Relaxed structures from a DFT study of Zn on B's site in BN (F-43m)

They can include metastable forms, forms that only their symmetry keeps from distorting, and reference structures, such as a clean host or a free molecule. Many lattices were held, and may come from another functional. Learned potentials proposed many of the starting structures, and made any amorphous part.

A supercell with the defect (107 B, 108 N and 1 Zn atoms, charge -1), relaxed in r2SCAN:
216
Lattice="0 10.8294 0 -10.8294 0 0 0 0 10.8294" pbc="T T T"
B -7.221 0 0
B -3.608 0 0
Zn 0 0 0
B -8.999 1.831 0.034
B -5.415 1.806 0
B -7.207 3.622 0.005
B 0 3.608 0
B -9.023 5.415 0
B -5.415 5.415 0
B -1.806 5.415 0
B -3.622 7.207 0.005
B 0 7.221 0
B -5.415 9.023 0
B -1.831 8.999 0.034
N -6.314 0.905 0.905
N -2.713 0.9 0.9
N -8.086 2.744 0.909
N -4.515 2.711 0.904
N -0.9 2.712 0.9
N -9.924 4.516 0.905
N -6.309 4.52 0.904
N -2.711 4.515 0.904
N -8.119 6.314 0.904
N -4.521 6.309 0.904
N -0.905 6.314 0.905
N -9.93 8.117 0.9
N -6.315 8.118 0.904
N -2.744 8.085 0.909
N -8.117 9.929 0.9
N -4.516 9.924 0.905
N -9.78 1.049 1.049
N -1.05 9.78 1.05
B -8.998 0.034 1.831
B -5.415 0 1.806
B -10.795 1.831 1.831
B -7.207 1.814 1.814
B -3.607 1.802 1.802
B -9.015 3.623 1.814
B -5.412 3.612 1.806
B -1.802 3.607 1.802
B -7.217 5.418 1.806
B -3.612 5.412 1.806
B 0 5.415 1.806
B -9.028 7.222 1.802
B -5.418 7.217 1.807
B -1.814 7.207 1.814
B -7.222 9.028 1.802
B -3.623 9.015 1.814
B -0.034 8.999 1.831
B -1.831 10.796 1.831
N -8.086 0.909 2.744
N -4.515 0.903 2.711
N -0.9 0.9 2.713
N -9.921 2.744 2.744
N -6.309 2.714 2.714
N -2.707 2.706 2.707
N -8.116 4.52 2.714
N -4.512 4.512 2.71
N -0.904 4.515 2.711
N -9.926 6.314 2.711
N -6.318 6.317 2.71
N -2.714 6.309 2.714
N -8.123 8.123 2.707
N -4.521 8.115 2.714
N -0.909 8.085 2.744
N -9.93 9.929 2.713
N -6.315 9.926 2.711
N -2.744 9.921 2.744
B -7.207 0.005 3.622
B 0 0 3.608
B -9.015 1.814 3.623
B -5.412 1.807 3.612
B -1.802 1.802 3.607
B -10.824 3.623 3.622
B -7.216 3.613 3.613
B -3.608 3.608 3.608
B -9.023 5.418 3.612
B -5.415 5.415 3.611
B -1.806 5.412 3.612
B -7.221 7.221 3.608
B -3.613 7.216 3.613
B -0.005 7.207 3.622
B -9.028 9.028 3.607
B -5.418 9.023 3.612
B -1.814 9.015 3.623
B -3.622 10.824 3.622
N -9.924 0.905 4.516
N -6.309 0.904 4.52
N -2.711 0.903 4.515
N -8.116 2.714 4.521
N -4.512 2.71 4.512
N -0.904 2.711 4.515
N -9.925 4.52 4.52
N -6.315 4.514 4.514
N -2.71 4.512 4.512
N -8.12 6.317 4.512
N -4.514 6.315 4.514
N -0.904 6.309 4.52
N -9.926 8.118 4.515
N -6.318 8.12 4.512
N -2.714 8.115 4.521
N -8.119 9.926 4.515
N -4.52 9.925 4.521
N -0.905 9.924 4.516
B -9.023 0 5.415
B -5.415 0 5.415
B -1.806 0 5.415
B -7.217 1.807 5.418
B -3.612 1.807 5.412
B 0 1.806 5.415
B -9.023 3.612 5.418
B -5.415 3.611 5.415
B -1.806 3.612 5.412
B -7.219 5.415 5.415
B -3.611 5.415 5.415
B 0 5.415 5.415
B -9.023 7.217 5.412
B -5.415 7.219 5.415
B -1.806 7.217 5.418
B -7.217 9.023 5.412
B -3.612 9.023 5.418
B 0 9.023 5.415
N -8.119 0.903 6.315
N -4.521 0.904 6.309
N -0.905 0.905 6.314
N -9.926 2.711 6.315
N -6.318 2.71 6.318
N -2.714 2.714 6.309
N -8.12 4.512 6.318
N -4.514 4.514 6.315
N -0.904 4.52 6.309
N -9.925 6.309 6.309
N -6.315 6.315 6.315
N -2.71 6.317 6.318
N -8.116 8.115 6.309
N -4.512 8.12 6.318
N -0.904 8.118 6.315
N -9.924 9.924 6.314
N -6.309 9.925 6.309
N -2.711 9.926 6.315
B -3.622 0.005 7.207
B 0 0 7.221
B -9.028 1.802 7.222
B -5.418 1.807 7.217
B -1.814 1.814 7.207
B -7.221 3.608 7.221
B -3.613 3.613 7.216
B -0.005 3.623 7.207
B -9.023 5.412 7.217
B -5.415 5.415 7.219
B -1.806 5.418 7.217
B -10.824 7.207 7.207
B -7.216 7.216 7.216
B -3.608 7.221 7.221
B -9.015 9.015 7.207
B -5.412 9.023 7.217
B -1.801 9.028 7.222
B -7.207 10.824 7.207
N -9.93 0.9 8.117
N -6.315 0.903 8.119
N -2.744 0.909 8.086
N -8.123 2.706 8.123
N -4.521 2.714 8.116
N -0.909 2.744 8.086
N -9.926 4.515 8.119
N -6.318 4.512 8.12
N -2.714 4.52 8.116
N -8.116 6.309 8.116
N -4.512 6.317 8.12
N -0.904 6.314 8.119
N -9.921 8.085 8.086
N -6.309 8.115 8.116
N -2.707 8.123 8.123
N -8.086 9.921 8.086
N -4.515 9.926 8.119
N -0.9 9.929 8.117
B -5.415 0 9.023
B -1.831 0.034 8.998
B -7.222 1.802 9.028
B -3.623 1.814 9.015
B -0.034 1.831 8.999
B -9.028 3.607 9.028
B -5.418 3.612 9.023
B -1.814 3.623 9.015
B -7.217 5.412 9.023
B -3.612 5.418 9.023
B 0 5.415 9.023
B -9.015 7.207 9.015
B -5.412 7.217 9.023
B -1.802 7.222 9.028
B -10.795 8.999 8.999
B -7.207 9.015 9.015
B -3.607 9.028 9.028
B -8.999 10.796 8.999
N -1.049 1.049 9.78
N -9.78 9.78 9.78
N -8.117 0.9 9.93
N -4.516 0.905 9.925
N -9.93 2.712 9.93
N -6.315 2.711 9.926
N -2.744 2.744 9.921
N -8.119 4.515 9.926
N -4.521 4.52 9.925
N -0.905 4.515 9.925
N -9.924 6.314 9.925
N -6.309 6.309 9.925
N -2.711 6.314 9.926
N -8.086 8.085 9.921
N -4.515 8.118 9.926
N -0.9 8.117 9.93
N -6.314 9.924 9.925
N -2.713 9.929 9.93
B -1.831 1.831 10.795
B -3.622 3.623 10.824
B -7.207 7.207 10.824
B -8.998 8.999 10.795
